Relaxed surfaces of ScPdTe (Pnma)

Miller indices refer to the conventional cell with roughly a = 7.0 Å, b = 4.3 Å, c = 8.1 Å. A slab's termination, or an adsorbate's site, needn't be the most stable one. Unless it was free, the lattice is the bulk crystal's, which may come from another functional.

A (102) slab (12 Pd, 12 Sc and 12 Te atoms), relaxed in r2SCAN:
36
Lattice="4.2408 0 0 0 16.1253 0 0 0 25.4319" pbc="T T F"
Te 1.06 2.503 7.002
Sc 3.181 0.684 7.973
Pd 1.06 15.11 8.269
Sc 3.181 3.677 8.853
Pd 3.181 7.418 8.855
Te 3.181 10.032 9.004
Te 3.181 13.7 8.989
Te 1.06 5.784 9.142
Sc 1.06 11.913 9.81
Pd 1.06 8.76 10.334
Sc 1.06 0.126 10.522
Pd 3.181 1.781 10.692
Pd 1.06 3.696 10.886
Sc 3.181 6.544 11.217
Pd 3.181 13.505 11.655
Sc 3.181 9.939 12.056
Te 3.181 3.989 12.59
Te 1.06 12.011 12.663
Te 1.06 7.93 12.842
Te 3.181 16.033 12.769
Sc 1.06 1.979 13.376
Pd 1.06 14.538 13.777
Sc 1.06 5.374 14.215
Pd 3.181 8.222 14.546
Pd 1.06 10.137 14.74
Sc 3.181 11.792 14.91
Pd 3.181 3.158 15.098
Sc 3.181 0.006 15.621
Te 3.181 6.134 16.29
Te 1.06 1.887 16.428
Te 1.06 14.344 16.443
Pd 1.06 4.5 16.577
Sc 1.06 8.242 16.579
Pd 3.181 12.934 17.163
Sc 1.06 11.234 17.459
Te 3.181 9.415 18.43

A (111) slab (16 Pd, 16 Sc and 16 Te atoms), relaxed in r2SCAN:
48
Lattice="8.1259 0 0 2.2132 8.9959 0 0 0 27.9556" pbc="T T F"
Te 6.682 0.782 7.25
Sc 6.702 3.534 8.166
Pd 1.113 4.459 8.289
Te 3.845 4.21 8.383
Te 4.813 8.465 8.437
Pd 4.322 1.565 8.63
Sc 1.407 2.082 9.223
Sc 2.083 7.979 9.219
Te 7.834 6.349 9.445
Pd 6.979 1.405 9.822
Sc 5.149 6.195 10.337
Pd 2.547 5.209 10.592
Pd 7.59 3.885 10.74
Sc 4.775 2.67 10.923
Pd 2.693 0.331 11.126
Te 1.992 2.935 12.003
Te 2.997 7.426 11.995
Sc 7.847 1.126 12.266
Sc 8.418 6.383 12.434
Te 5.07 0.073 12.454
Te 5.969 4.676 12.772
Pd 5.44 7.293 13.291
Sc 3.205 4.951 13.735
Pd 8.397 3.865 13.944
Pd 5.642 2.221 14.012
Sc 2.708 1.136 14.22
Pd 2.686 7.789 14.665
Te 8.07 1.411 15.184
Te 8.969 6.013 15.502
Sc 7.834 8.7 15.522
Sc 6.192 4.96 15.69
Te 3.921 3.152 15.953
Te 5.129 7.656 15.961
Pd 3.22 5.756 16.83
Sc 1.138 3.417 17.032
Pd 6.449 2.202 17.216
Pd 3.366 0.878 17.364
Sc 2.977 8.888 17.618
Pd 7.06 4.682 18.134
Te 8.418 8.734 18.511
Sc 4.505 4.005 18.733
Sc 6.043 7.104 18.737
Pd 1.591 4.521 19.325
Te 3.313 6.618 19.518
Te 2.067 1.876 19.573
Pd 4.8 1.628 19.666
Sc 7.337 2.553 19.789
Te 7.357 5.305 20.705

A (210) slab (16 Pd, 16 Sc and 16 Te atoms), relaxed in r2SCAN with the first 18 atoms held:
48
Lattice="8.2365 0 0 0 10.9537 0 0 0 25.6344" pbc="T T F"
Pd 7.665 2.35 10.954
Pd 4.69 7.827 10.954
Sc 5.72 4.809 11.296
Sc 6.635 10.286 11.296
Te 5.064 1.911 11.491
Te 7.291 7.388 11.491
Te 0.946 3.566 12.817
Te 3.172 9.043 12.817
Sc 1.601 0.668 13.013
Sc 2.517 6.144 13.013
Pd 3.547 3.127 13.354
Pd 0.572 8.604 13.354
Pd 4.69 0.156 13.638
Pd 7.665 5.633 13.638
Sc 6.635 2.616 13.979
Sc 5.72 8.093 13.979
Te 5.064 5.195 14.175
Te 7.291 10.672 14.175
Te 6.717 4.847 6.858
Te 3.167 2.403 7.545
Te 6.382 10.421 7.854
Sc 0.769 5.998 8.147
Pd 0.246 8.547 8.21
Sc 3.558 10.451 8.213
Pd 3.009 7.855 8.266
Pd 0.529 3.368 8.517
Sc 5.848 7.468 8.514
Sc 6.135 2.445 8.614
Pd 4.713 4.691 8.608
Te 1.055 0.333 10.14
Te 3.037 5.814 10.23
Sc 2.542 2.912 10.313
Sc 1.638 8.429 10.422
Pd 0.229 5.145 10.619
Pd 3.797 10.616 10.745
Sc 1.757 3.737 15.675
Te 3.372 1.154 15.812
Te 0.875 6.529 15.818
Sc 2.093 9.343 15.8
Pd 0.699 1.103 15.904
Pd 3.442 6.069 16.095
Pd 7.356 8.507 16.091
Pd 4.535 3.499 16.185
Sc 6.309 5.778 16.588
Sc 6.155 0.154 16.678
Te 7.183 2.996 16.986
Te 4.762 8.353 16.973
Te 0.356 10.184 17.952
